Relaxed structures from a DFT study of these cases:
- MoCl5 adsorbed on a full inhibitor layer of pivalic acid (bound by tBuCOOH → C5H9O2* + ½ H2; 3.9 per nm²) on bare TiN(100)
- the reaction MoCl5 → MoCl4* + Cl* at a full inhibitor layer of pivalic acid (bound by tBuCOOH → C5H9O2* + ½ H2; 3.9 per nm²) on bare TiN(100)
- the reaction [C5H9O2]* + MoCl5 → Cl* + [C5H9O2]MoCl4* at a full inhibitor layer of pivalic acid (bound by tBuCOOH → C5H9O2* + ½ H2; 3.9 per nm²) on bare TiN(100)
- MoCl5 adsorbed on a full inhibitor layer of pivalic acid (bound by tBuCOOH → C5H9O2* + ½ H2; 3.9 per nm²), less one molecule per cell, on bare TiN(100)
- the reaction MoCl5 → MoCl4* + Cl* at a full inhibitor layer of pivalic acid (bound by tBuCOOH → C5H9O2* + ½ H2; 3.9 per nm²), less one molecule per cell, on bare TiN(100)
- the reaction [C5H9O2]* + MoCl5 → Cl* + [C5H9O2]MoCl4* at a full inhibitor layer of pivalic acid (bound by tBuCOOH → C5H9O2* + ½ H2; 3.9 per nm²), less one molecule per cell, on bare TiN(100)

They can include metastable forms and reference structures, such as a clean host or a free molecule. Learned potentials proposed many of the starting structures, and made any amorphous part.

A slab (C35Cl5H63MoN80O14Ti80, net moment 1.8 μB), relaxed in r2SCAN+rVV10 with the first 80 atoms held:
278
Lattice="13.3585 0 0 0 13.3585 0 0 0 30" pbc="T T F"
N 0 0 6
N 6.679 0 6
Ti 4.676 0.668 6
Ti 11.355 0.668 6
N 2.672 1.336 6
N 9.351 1.336 6
Ti 0.668 2.004 6
Ti 7.347 2.004 6
N 5.343 2.672 6
N 12.023 2.672 6
Ti 3.34 3.34 6
Ti 10.019 3.34 6
N 1.336 4.008 6
N 8.015 4.008 6
Ti 6.011 4.676 6
Ti 12.691 4.676 6
N 4.008 5.343 6
N 10.687 5.343 6
Ti 2.004 6.011 6
Ti 8.683 6.011 6
N 0 6.679 6
N 6.679 6.679 6
Ti 4.676 7.347 6
Ti 11.355 7.347 6
N 2.672 8.015 6
N 9.351 8.015 6
Ti 0.668 8.683 6
Ti 7.347 8.683 6
N 5.343 9.351 6
N 12.023 9.351 6
Ti 3.34 10.019 6
Ti 10.019 10.019 6
N 1.336 10.687 6
N 8.015 10.687 6
Ti 6.011 11.355 6
Ti 12.691 11.355 6
N 4.008 12.023 6
N 10.687 12.023 6
Ti 2.004 12.691 6
Ti 8.683 12.691 6
Ti 0 0 8.112
Ti 6.679 0 8.112
N 4.676 0.668 8.112
N 11.355 0.668 8.112
Ti 2.672 1.336 8.112
Ti 9.351 1.336 8.112
N 0.668 2.004 8.112
N 7.347 2.004 8.112
Ti 5.343 2.672 8.112
Ti 12.023 2.672 8.112
N 3.34 3.34 8.112
N 10.019 3.34 8.112
Ti 1.336 4.008 8.112
Ti 8.015 4.008 8.112
N 6.011 4.676 8.112
N 12.691 4.676 8.112
Ti 4.008 5.343 8.112
Ti 10.687 5.343 8.112
N 2.004 6.011 8.112
N 8.683 6.011 8.112
Ti 0 6.679 8.112
Ti 6.679 6.679 8.112
N 4.676 7.347 8.112
N 11.355 7.347 8.112
Ti 2.672 8.015 8.112
Ti 9.351 8.015 8.112
N 0.668 8.683 8.112
N 7.347 8.683 8.112
Ti 5.343 9.351 8.112
Ti 12.023 9.351 8.112
N 3.34 10.019 8.112
N 10.019 10.019 8.112
Ti 1.336 10.687 8.112
Ti 8.015 10.687 8.112
N 6.011 11.355 8.112
N 12.691 11.355 8.112
Ti 4.008 12.023 8.112
Ti 10.687 12.023 8.112
N 2.004 12.691 8.112
N 8.683 12.691 8.112
N 13.355 0.004 10.24
Ti 11.332 0.648 10.22
Ti 4.686 0.687 10.237
Ti 0.695 2.026 10.227
Ti 7.345 1.998 10.247
N 12.019 2.672 10.239
Ti 3.333 3.323 10.225
Ti 9.995 3.356 10.226
Ti 6.031 4.65 10.237
Ti 12.677 4.693 10.223
N 4.011 5.339 10.236
Ti 1.979 5.998 10.225
Ti 8.678 5.999 10.229
N 6.686 6.675 10.249
Ti 11.377 7.347 10.241
Ti 4.699 7.353 10.204
N 2.67 8.009 10.222
N 9.363 8.02 10.246
Ti 0.647 8.689 10.223
Ti 7.346 8.692 10.205
N 5.341 9.356 10.244
Ti 3.328 10.016 10.219
Ti 10.045 10.047 10.239
N 8.027 10.685 10.242
Ti 12.694 11.335 10.238
Ti 6.025 11.351 10.216
N 4.01 12.027 10.241
Ti 2 12.695 10.222
Ti 8.677 12.689 10.218
N 6.678 -0.001 10.278
N 2.676 1.331 10.254
N 9.344 1.339 10.252
N 5.345 2.67 10.275
N 1.33 4.011 10.263
N 8.012 4.002 10.272
N 10.682 5.35 10.273
N -0.001 6.682 10.253
N 12.021 9.35 10.28
N 1.336 10.688 10.258
N 10.69 12.025 10.272
Ti 0.016 0.005 12.226
Ti 12.026 2.666 12.216
Ti 4.016 5.329 12.222
Ti 2.678 8.022 12.219
Ti 9.377 8.034 12.229
Ti 3.987 12.018 12.225
N 8.681 12.68 12.245
N 4.689 0.629 12.314
N 11.38 0.691 12.282
N 10.028 3.323 12.307
N 3.32 3.373 12.292
N 6.006 4.674 12.349
N 12.659 4.661 12.31
N 2.032 6.014 12.282
N 8.673 6.05 12.301
Ti 6.695 6.698 12.337
N 4.652 7.331 12.252
N 0.688 8.656 12.283
N 7.377 8.697 12.264
Ti 5.347 9.373 12.337
N 3.34 10.019 12.336
N 5.984 11.333 12.295
N 12.691 11.387 12.33
Ti 9.329 1.347 12.355
Ti 2.65 1.36 12.376
N 0.658 2.01 12.363
N 7.339 1.994 12.385
Ti 5.347 2.643 12.413
Ti 1.326 4.03 12.4
Ti 8.01 4.015 12.414
Ti 10.662 5.339 12.419
Ti 13.349 6.667 12.368
N 11.356 7.352 12.373
Ti 12.06 9.368 12.443
N 10.036 10.024 12.381
Ti 1.349 10.679 12.389
Ti 8.023 10.664 12.351
Ti 10.68 12.044 12.409
N 2.002 12.691 12.355
Ti 6.686 13.305 12.428
H 2.55 7.298 14.226
O 9.473 1.091 14.321
O 2.923 1.511 14.339
O 0.186 6.385 14.348
O 6.419 7.025 14.337
O 5.393 9.005 14.349
O 7.872 10.851 14.306
O 4.937 2.487 14.416
O 8.277 4.309 14.413
O 1.168 10.427 14.371
O 10.603 12.525 14.447
O 1.151 4.372 14.456
O 10.281 5.292 14.46
O 12.49 9.518 14.48
O 6.894 12.849 14.478
H 5.03 5.309 14.587
C 5.452 7.779 14.66
H 3.12 8.912 14.846
C 10.268 0.299 14.911
H 12.764 0.449 14.906
H 12.28 2.153 14.933
H 3.266 5.346 14.903
C 3.954 1.907 14.969
C 9.162 4.998 15
C 0.608 5.385 15.001
C 0.155 10.018 15.034
C 7.403 11.807 14.996
C 3.001 7.853 15.063
C 4.248 5.659 15.268
H 8.326 7.494 15.375
C 12.354 1.24 15.535
C 4.314 7.187 15.48
H 10.283 2.911 15.844
H 2.248 7.762 15.84
H 5.067 13.094 15.815
H 3.31 12.898 15.942
H 9.976 7.425 16.031
H 13.065 12.34 15.959
C 10.972 0.868 16.129
H 6.677 5.515 16.068
H 12.167 3.936 16.213
H 4.419 5.105 16.19
C 8.94 7.126 16.2
H 1.427 12.062 16.219
H 13.063 1.427 16.338
H 11.914 6.573 16.285
C 4.187 0.007 16.395
C 4.004 1.535 16.431
C 8.823 5.597 16.372
H 8.763 9.845 16.361
H 9.646 11.36 16.382
C 0.367 5.403 16.51
H 13.356 7.515 16.542
H 6.458 9.71 16.514
C 0.182 10.314 16.536
C 7.494 11.603 16.506
H 6.098 2.087 16.636
C 10.298 2.142 16.614
H 11.377 10.316 16.598
H 5.353 11.082 16.634
C 0.428 11.831 16.584
H 1.867 1.262 16.681
H 0.36 3.264 16.729
H 8.168 0.283 16.806
C 7.417 5.185 16.787
C 12.852 6.602 16.836
H 2.308 9.942 16.841
C 8.79 10.841 16.799
H 9.268 1.956 16.923
H 7.349 4.1 16.87
C 13.031 4.094 16.853
C 4.635 7.569 16.942
C 6.327 10.702 16.941
H 2.399 4.769 17.006
H 11.342 12.272 17.044
C 2.68 1.837 17.122
H 2.434 2.894 17.062
H 8.593 7.606 17.118
H 4.524 8.644 17.087
C 5.151 2.229 17.155
H 4.965 3.303 17.226
H 10.808 5.17 17.183
H 5.652 7.285 17.212
C 12.212 9.955 17.193
H 6.494 0.025 17.253
C 1.651 5.483 17.339
H 2.082 6.48 17.316
H 12.087 8.88 17.295
C 1.354 9.699 17.311
C 7.476 12.929 17.255
C 11.076 13.281 17.322
H 1.274 8.622 17.441
H 4.285 12.992 17.415
H 10.847 2.512 17.479
C 9.773 5.172 17.495
H 3.955 7.057 17.621
H 0.326 12.182 17.611
H 7.193 5.612 17.768
H 12.702 4.114 17.893
H 9.514 4.186 17.873
H 12.647 6.639 17.908
H 8.927 10.751 17.878
H 10.126 13.248 17.855
H 11.828 0.293 18.019
H 6.335 10.621 18.03
H 2.768 1.581 18.177
H 5.228 1.844 18.174
H 12.169 10.399 18.188
H 9.669 5.88 18.319
H 1.35 10.147 18.307
H 7.767 12.766 18.294
H 1.407 5.25 18.378
Cl 0.145 1.807 19.546
Cl 2.84 12.209 19.653
Cl 13.007 12.029 20.311
Mo 1.383 0.264 20.689
Cl 3.12 1.857 20.878
Cl 1.139 0.116 22.902

A slab (C35Cl5H63MoN80O14Ti80, net moment 1.8 μB), relaxed in r2SCAN+rVV10 with the first 80 atoms held:
278
Lattice="13.3585 0 0 0 13.3585 0 0 0 30" pbc="T T F"
N 0 0 6
N 6.679 0 6
Ti 4.676 0.668 6
Ti 11.355 0.668 6
N 2.672 1.336 6
N 9.351 1.336 6
Ti 0.668 2.004 6
Ti 7.347 2.004 6
N 5.343 2.672 6
N 12.023 2.672 6
Ti 3.34 3.34 6
Ti 10.019 3.34 6
N 1.336 4.008 6
N 8.015 4.008 6
Ti 6.011 4.676 6
Ti 12.691 4.676 6
N 4.008 5.343 6
N 10.687 5.343 6
Ti 2.004 6.011 6
Ti 8.683 6.011 6
N 0 6.679 6
N 6.679 6.679 6
Ti 4.676 7.347 6
Ti 11.355 7.347 6
N 2.672 8.015 6
N 9.351 8.015 6
Ti 0.668 8.683 6
Ti 7.347 8.683 6
N 5.343 9.351 6
N 12.023 9.351 6
Ti 3.34 10.019 6
Ti 10.019 10.019 6
N 1.336 10.687 6
N 8.015 10.687 6
Ti 6.011 11.355 6
Ti 12.691 11.355 6
N 4.008 12.023 6
N 10.687 12.023 6
Ti 2.004 12.691 6
Ti 8.683 12.691 6
Ti 0 0 8.112
Ti 6.679 0 8.112
N 4.676 0.668 8.112
N 11.355 0.668 8.112
Ti 2.672 1.336 8.112
Ti 9.351 1.336 8.112
N 0.668 2.004 8.112
N 7.347 2.004 8.112
Ti 5.343 2.672 8.112
Ti 12.023 2.672 8.112
N 3.34 3.34 8.112
N 10.019 3.34 8.112
Ti 1.336 4.008 8.112
Ti 8.015 4.008 8.112
N 6.011 4.676 8.112
N 12.691 4.676 8.112
Ti 4.008 5.343 8.112
Ti 10.687 5.343 8.112
N 2.004 6.011 8.112
N 8.683 6.011 8.112
Ti 0 6.679 8.112
Ti 6.679 6.679 8.112
N 4.676 7.347 8.112
N 11.355 7.347 8.112
Ti 2.672 8.015 8.112
Ti 9.351 8.015 8.112
N 0.668 8.683 8.112
N 7.347 8.683 8.112
Ti 5.343 9.351 8.112
Ti 12.023 9.351 8.112
N 3.34 10.019 8.112
N 10.019 10.019 8.112
Ti 1.336 10.687 8.112
Ti 8.015 10.687 8.112
N 6.011 11.355 8.112
N 12.691 11.355 8.112
Ti 4.008 12.023 8.112
Ti 10.687 12.023 8.112
N 2.004 12.691 8.112
N 8.683 12.691 8.112
N 13.355 0.004 10.239
Ti 11.332 0.649 10.219
Ti 4.686 0.685 10.233
Ti 0.692 2.026 10.226
Ti 7.346 1.999 10.246
N 12.019 2.672 10.239
Ti 3.333 3.324 10.224
Ti 9.996 3.356 10.225
Ti 6.03 4.651 10.234
Ti 12.679 4.693 10.225
N 4.011 5.339 10.231
Ti 1.979 5.997 10.222
Ti 8.679 5.998 10.227
N 6.686 6.674 10.248
Ti 11.375 7.347 10.241
Ti 4.699 7.353 10.202
N 2.669 8.009 10.22
N 9.362 8.02 10.245
Ti 0.645 8.689 10.222
Ti 7.346 8.692 10.206
N 5.341 9.356 10.244
Ti 3.328 10.017 10.218
Ti 10.045 10.046 10.239
N 8.027 10.685 10.243
Ti 12.693 11.335 10.237
Ti 6.025 11.35 10.216
N 4.01 12.026 10.238
Ti 2 12.695 10.221
Ti 8.677 12.688 10.218
N 2.675 1.331 10.253
N 9.344 1.339 10.251
N 5.345 2.67 10.274
N 1.33 4.011 10.265
N 8.012 4.002 10.272
N 10.683 5.35 10.274
N -0.001 6.682 10.253
N 12.02 9.35 10.28
N 1.335 10.688 10.259
N 10.69 12.024 10.272
N 6.678 13.357 10.276
Ti 0.016 0.004 12.226
Ti 12.027 2.667 12.218
Ti 4.017 5.331 12.22
N 4.649 7.332 12.247
Ti 2.677 8.024 12.214
Ti 9.376 8.034 12.23
Ti 3.988 12.017 12.223
N 8.681 12.681 12.245
N 4.689 0.628 12.308
N 11.38 0.69 12.281
N 10.029 3.324 12.308
N 3.32 3.371 12.291
N 6.004 4.674 12.349
N 12.662 4.662 12.317
N 2.033 6.015 12.276
N 8.673 6.05 12.301
Ti 6.695 6.694 12.338
N 0.688 8.657 12.284
N 7.377 8.695 12.266
Ti 5.347 9.371 12.339
N 3.34 10.018 12.336
N 5.983 11.333 12.295
N 12.691 11.387 12.331
Ti 9.326 1.348 12.355
Ti 2.652 1.358 12.373
N 0.659 2.01 12.364
N 7.339 1.995 12.385
Ti 5.346 2.646 12.411
Ti 1.327 4.031 12.407
Ti 8.011 4.015 12.416
Ti 10.663 5.338 12.421
Ti 13.354 6.666 12.372
N 11.356 7.352 12.375
Ti 12.06 9.367 12.445
N 10.035 10.024 12.383
Ti 1.348 10.678 12.394
Ti 8.023 10.665 12.355
Ti 10.679 12.045 12.411
N 2.002 12.689 12.354
Ti 6.685 13.305 12.427
O 9.471 1.093 14.32
O 2.933 1.496 14.333
O 0.217 6.392 14.346
O 6.405 7.003 14.333
H 2.532 7.366 14.257
O 5.391 8.989 14.35
O 7.866 10.861 14.31
O 4.94 2.486 14.406
O 8.272 4.314 14.419
O 1.167 10.427 14.377
O 10.601 12.527 14.447
O 1.17 4.378 14.474
O 10.277 5.296 14.464
H 3.457 5.443 14.465
O 12.489 9.518 14.482
O 6.882 12.857 14.475
C 5.444 7.763 14.659
C 10.266 0.302 14.911
H 12.76 0.458 14.902
H 12.271 2.161 14.93
H 3.135 8.936 14.937
C 3.957 1.911 14.962
C 9.16 5 15.006
H 5.156 5.201 14.978
C 0.628 5.394 15.011
C 0.152 10.02 15.039
C 7.391 11.817 14.996
C 3.002 7.872 15.114
C 4.208 5.661 15.243
H 8.298 7.483 15.376
C 12.349 1.248 15.533
C 4.311 7.175 15.486
H 10.276 2.914 15.85
H 2.255 7.759 15.894
H 5.078 13.145 15.863
H 9.951 7.441 16.029
H 13.097 12.359 15.954
H 3.328 12.918 16.015
C 10.969 0.871 16.128
H 3.825 5.142 16.119
H 6.674 5.504 16.12
H 12.136 3.969 16.181
H 11.897 6.597 16.194
C 8.919 7.128 16.2
H 1.449 12.047 16.241
H 13.06 1.438 16.334
C 4.199 0.058 16.445
C 3.991 1.582 16.432
C 8.825 5.598 16.38
H 8.719 9.845 16.375
H 9.621 11.349 16.407
C 0.337 5.427 16.516
H 13.326 7.541 16.508
H 6.411 9.741 16.535
C 0.171 10.322 16.542
C 7.472 11.62 16.508
C 10.294 2.143 16.618
H 11.363 10.334 16.574
H 5.321 11.127 16.614
C 0.44 11.835 16.59
H 1.872 1.216 16.72
H 6.076 2.153 16.654
H 0.312 3.287 16.733
H 8.198 0.281 16.799
H 2.333 2.913 16.832
C 12.986 4.121 16.842
C 7.432 5.166 16.816
C 12.808 6.63 16.787
C 8.754 10.84 16.814
H 9.265 1.955 16.928
H 7.374 4.08 16.882
H 2.288 9.929 16.891
C 6.286 10.742 16.942
C 4.67 7.51 16.952
H 11.344 12.272 17.024
C 2.645 1.899 17.073
C 5.118 2.316 17.147
H 8.568 7.607 17.117
H 4.552 8.578 17.133
H 6.514 0.08 17.235
H 4.93 3.392 17.162
H 10.82 5.214 17.18
H 5.696 7.229 17.187
C 12.189 9.977 17.184
C 7.481 12.953 17.247
H 2.267 4.705 17.266
H 2.088 6.467 17.313
H 12.06 8.904 17.297
C 1.322 9.694 17.338
C 11.077 13.277 17.314
C 1.567 5.52 17.423
H 10.845 2.51 17.483
C 9.789 5.192 17.497
H 1.228 8.617 17.464
H 4.316 13.076 17.474
H 4.012 6.97 17.632
H 0.33 12.189 17.615
H 7.223 5.576 17.807
H 12.555 6.678 17.848
H 10.128 13.236 17.847
H 12.634 4.141 17.874
H 9.553 4.202 17.879
H 8.879 10.748 17.895
H 11.828 0.284 18.014
H 6.276 10.681 18.033
H 2.729 1.815 18.156
H 5.176 1.976 18.183
H 12.136 10.433 18.174
H 9.674 5.899 18.322
H 1.3 10.141 18.334
H 7.761 12.789 18.289
H 1.224 5.451 18.457
Cl 0.109 1.836 19.525
Cl 2.841 12.279 19.635
Cl 13.022 12.057 20.316
Mo 1.374 0.319 20.673
Cl 3.089 1.942 20.833
Cl 1.153 0.187 22.891

A slab (C35H63N80O14Ti80), relaxed in r2SCAN+rVV10 with the first 80 atoms held:
272
Lattice="13.3585 0 0 0 13.3585 0 0 0 25" pbc="T T F"
N 0 0 6
N 6.679 0 6
Ti 4.676 0.668 6
Ti 11.355 0.668 6
N 2.672 1.336 6
N 9.351 1.336 6
Ti 0.668 2.004 6
Ti 7.347 2.004 6
N 5.343 2.672 6
N 12.023 2.672 6
Ti 3.34 3.34 6
Ti 10.019 3.34 6
N 1.336 4.008 6
N 8.015 4.008 6
Ti 6.011 4.676 6
Ti 12.691 4.676 6
N 4.008 5.343 6
N 10.687 5.343 6
Ti 2.004 6.011 6
Ti 8.683 6.011 6
N 0 6.679 6
N 6.679 6.679 6
Ti 4.676 7.347 6
Ti 11.355 7.347 6
N 2.672 8.015 6
N 9.351 8.015 6
Ti 0.668 8.683 6
Ti 7.347 8.683 6
N 5.343 9.351 6
N 12.023 9.351 6
Ti 3.34 10.019 6
Ti 10.019 10.019 6
N 1.336 10.687 6
N 8.015 10.687 6
Ti 6.011 11.355 6
Ti 12.691 11.355 6
N 4.008 12.023 6
N 10.687 12.023 6
Ti 2.004 12.691 6
Ti 8.683 12.691 6
Ti 0 0 8.112
Ti 6.679 0 8.112
N 4.676 0.668 8.112
N 11.355 0.668 8.112
Ti 2.672 1.336 8.112
Ti 9.351 1.336 8.112
N 0.668 2.004 8.112
N 7.347 2.004 8.112
Ti 5.343 2.672 8.112
Ti 12.023 2.672 8.112
N 3.34 3.34 8.112
N 10.019 3.34 8.112
Ti 1.336 4.008 8.112
Ti 8.015 4.008 8.112
N 6.011 4.676 8.112
N 12.691 4.676 8.112
Ti 4.008 5.343 8.112
Ti 10.687 5.343 8.112
N 2.004 6.011 8.112
N 8.683 6.011 8.112
Ti 0 6.679 8.112
Ti 6.679 6.679 8.112
N 4.676 7.347 8.112
N 11.355 7.347 8.112
Ti 2.672 8.015 8.112
Ti 9.351 8.015 8.112
N 0.668 8.683 8.112
N 7.347 8.683 8.112
Ti 5.343 9.351 8.112
Ti 12.023 9.351 8.112
N 3.34 10.019 8.112
N 10.019 10.019 8.112
Ti 1.336 10.687 8.112
Ti 8.015 10.687 8.112
N 6.011 11.355 8.112
N 12.691 11.355 8.112
Ti 4.008 12.023 8.112
Ti 10.687 12.023 8.112
N 2.004 12.691 8.112
N 8.683 12.691 8.112
N 13.356 0.005 10.237
Ti 4.682 0.689 10.237
Ti 11.332 0.65 10.22
Ti 0.696 2.026 10.233
N 12.019 2.672 10.236
Ti 3.332 3.322 10.229
Ti 9.994 3.352 10.227
Ti 6.03 4.652 10.24
Ti 12.68 4.692 10.228
N 4.01 5.34 10.23
Ti 1.978 5.997 10.223
Ti 8.678 5.997 10.231
Ti 11.374 7.344 10.241
Ti 4.699 7.355 10.205
N 2.67 8.01 10.218
N 9.361 8.018 10.243
Ti 0.648 8.689 10.224
Ti 7.345 8.689 10.205
N 5.341 9.358 10.24
Ti 3.326 10.018 10.222
Ti 10.042 10.045 10.238
N 8.027 10.686 10.238
Ti 12.694 11.337 10.236
Ti 6.025 11.35 10.216
N 4.01 12.027 10.237
Ti 2.001 12.698 10.227
Ti 8.679 12.691 10.216
N 6.677 -0.001 10.275
N 2.676 1.332 10.258
N 9.344 1.338 10.254
Ti 7.345 1.999 10.253
N 5.345 2.671 10.274
N 1.331 4.011 10.267
N 8.011 4.001 10.27
N 10.683 5.347 10.272
N 6.686 6.674 10.25
N 13.357 6.682 10.251
N 12.02 9.349 10.271
N 1.335 10.689 10.258
N 10.691 12.024 10.269
Ti 0.018 0.006 12.221
Ti 12.026 2.666 12.212
Ti 4.01 5.333 12.212
Ti 2.679 8.027 12.214
Ti 9.372 8.031 12.228
Ti 3.985 12.018 12.221
N 8.682 12.682 12.249
N 4.686 0.632 12.318
N 11.38 0.687 12.29
N 10.029 3.317 12.309
N 3.322 3.373 12.307
N 12.662 4.661 12.322
N 2.034 6.014 12.287
N 8.673 6.048 12.312
Ti 6.692 6.699 12.333
N 4.652 7.338 12.257
N 0.688 8.659 12.29
N 7.378 8.696 12.267
Ti 5.354 9.377 12.321
N 3.339 10.022 12.342
Ti 8.036 10.672 12.335
N 5.987 11.332 12.29
N 12.689 11.387 12.328
Ti 9.326 1.335 12.355
Ti 2.662 1.362 12.377
N 0.659 2.01 12.374
N 7.339 1.991 12.393
Ti 5.346 2.65 12.402
Ti 1.323 4.031 12.395
Ti 8.012 4.01 12.401
N 6.004 4.679 12.354
Ti 10.664 5.337 12.402
Ti 13.356 6.668 12.358
N 11.353 7.349 12.373
Ti 12.047 9.359 12.408
N 10.034 10.021 12.379
Ti 1.336 10.677 12.378
Ti 10.687 12.04 12.393
N 2.003 12.691 12.365
Ti 6.68 13.305 12.409
H 2.553 7.3 14.219
O 9.469 1.05 14.342
O 7.915 10.876 14.312
O 2.962 1.497 14.387
O 4.961 2.514 14.439
O 8.274 4.282 14.425
H 4.743 5.408 14.445
O 0.21 6.41 14.36
O 6.396 7.042 14.363
O 5.423 9.054 14.367
O 1.098 10.455 14.406
O 1.128 4.376 14.513
O 10.29 5.252 14.477
O 12.428 9.506 14.466
O 10.641 12.506 14.493
O 6.775 12.794 14.488
C 5.456 7.828 14.678
H 3.124 8.96 14.717
C 10.287 0.281 14.925
H 12.782 0.475 14.889
H 12.283 2.171 14.854
C 3.985 1.932 14.994
C 9.168 4.96 15.005
C 0.587 5.402 15.023
C 2.993 7.921 15.013
C 0.068 10.036 15.025
C 7.269 11.734 14.977
H 3.2 5.388 15.342
C 4.225 5.752 15.35
H 8.382 7.46 15.378
C 12.375 1.286 15.494
C 4.295 7.277 15.497
H 10.287 2.938 15.778
H 2.227 7.896 15.78
H 6.707 5.613 16.003
H 10.034 7.362 16.008
C 11.008 0.915 16.116
H 4.759 5.244 16.147
H 11.713 6.338 16.146
H 13.116 12.415 16.068
C 8.997 7.088 16.198
H 7.105 9.271 16.231
H 5.046 10.803 16.175
H 3.378 12.995 16.185
H 6.033 0.915 16.297
H 13.104 1.52 16.266
H 12.244 3.825 16.33
H 1.429 11.935 16.313
C 8.828 5.569 16.376
H 12.984 7.497 16.384
C 4.027 1.707 16.503
C 0.281 5.455 16.534
H 8.699 9.953 16.531
C 0.03 10.318 16.537
H 11.226 10.502 16.48
C 7.102 11.424 16.465
C 10.287 2.179 16.556
H 2.115 0.729 16.705
H 2.431 3.142 16.714
C 7.392 5.234 16.749
C 12.6 6.547 16.736
C 0.411 11.793 16.664
H 5.232 12.484 16.677
C 3.168 0.484 16.835
H 9.248 1.96 16.809
H 7.264 4.154 16.819
C 7.642 10.036 16.786
C 5.617 11.484 16.811
H 7.722 0.112 16.944
C 5.482 1.591 16.946
H 5.97 2.562 16.876
H 0.491 3.328 16.852
H 2.091 9.754 16.94
C 13.091 4.1 16.951
C 4.578 7.697 16.952
H 8.671 7.586 17.113
H 4.538 8.783 17.052
H 11.781 8.961 17.097
C 11.994 10.028 17.091
H 8.974 12.235 17.105
H 11.281 12.347 17.126
C 3.376 2.901 17.198
H 4.022 3.775 17.172
H 1.874 6.769 17.239
H 10.749 4.971 17.256
H 2.306 5.064 17.281
H 5.566 7.359 17.268
C 1.096 9.569 17.345
C 7.918 12.447 17.255
C 11.157 0.037 17.358
H 10.781 2.574 17.442
C 1.493 5.769 17.414
H 0.917 8.5 17.4
C 9.712 5.092 17.534
H 3.839 7.257 17.621
H 7.161 5.673 17.724
H 0.346 12.108 17.707
H 12.332 6.631 17.792
H 3.33 0.181 17.873
H 12.024 0.368 17.934
H 9.343 4.149 17.931
H 7.524 9.844 17.856
H 5.47 11.194 17.856
H 10.282 0.15 17.996
H 5.542 1.24 17.979
H 12.765 4.136 17.994
H 11.92 10.395 18.118
H 3.179 2.655 18.245
H 9.661 5.834 18.335
H 7.703 12.355 18.323
H 1.074 9.955 18.367
H 1.172 5.719 18.458
